Relaxed point defects in HoReB4 (Pbam)

Each is one defect in a periodic cell, named by the atoms that it adds and removes. Nearby atoms may have rearranged, and its site needn't be the most stable one. Unless it was free, the lattice is the bulk crystal's, which may come from another functional.

One interstitial H atom (B32HHo8Re8), relaxed in r2SCAN with the lattice free:
49
Lattice="-5.9584 -0.0054 -3.603 0.0102 11.4989 3.6033 -0.0203 -22.998 -14.4128" pbc="T T T"
Ho -2.226 -18.96 -14.413
B -0.157 -19.459 -12.596
B -0.686 -17.789 -12.63
B -2.172 -16.895 -12.62
B -1.723 -15.123 -12.607
B -2.857 -13.714 -12.607
B -4.7 -13.629 -12.612
B -5.157 -11.867 -12.604
B -3.669 -10.957 -12.608
Re -0.813 -16.236 -10.809
Ho -0.769 -13.231 -10.809
Re -3.78 -12.505 -10.809
Re -2.2 -10.505 -10.809
Ho -5.214 -9.779 -10.81
Re -5.169 -6.737 -10.809
B -4.249 -7.872 -9.078
B -2.315 -12.051 -9.004
B -0.829 -11.149 -8.998
B -1.28 -9.379 -8.997
B -3.12 -9.293 -9.04
B -3.787 -6.105 -9.022
B -5.278 -5.203 -8.993
B -5.816 -3.545 -9.008
Ho -2.171 -7.454 -7.207
Ho -3.74 -4.043 -7.206
B -0.146 -7.961 -5.42
B -0.676 -6.29 -5.385
B -2.162 -5.396 -5.396
B -1.713 -3.624 -5.408
B -2.846 -2.215 -5.409
B -4.69 -2.13 -5.404
B -5.147 -0.368 -5.412
B -3.659 0.542 -5.408
Re -0.801 -4.724 -3.603
Ho -0.757 -1.742 -3.603
Re -3.774 -1.007 -3.603
Re -2.198 1.003 -3.603
Ho -5.252 1.658 -3.604
H -4.104 3.346 -3.582
Re -5.102 4.671 -3.604
B -2.305 -0.552 -1.806
B -0.819 0.349 -1.812
B -1.269 2.12 -1.812
B -3.109 2.205 -1.768
B -3.777 5.394 -1.787
B -5.268 6.296 -1.815
B -5.806 7.954 -1.801
B -4.238 3.627 -1.731
Ho -3.714 7.466 0
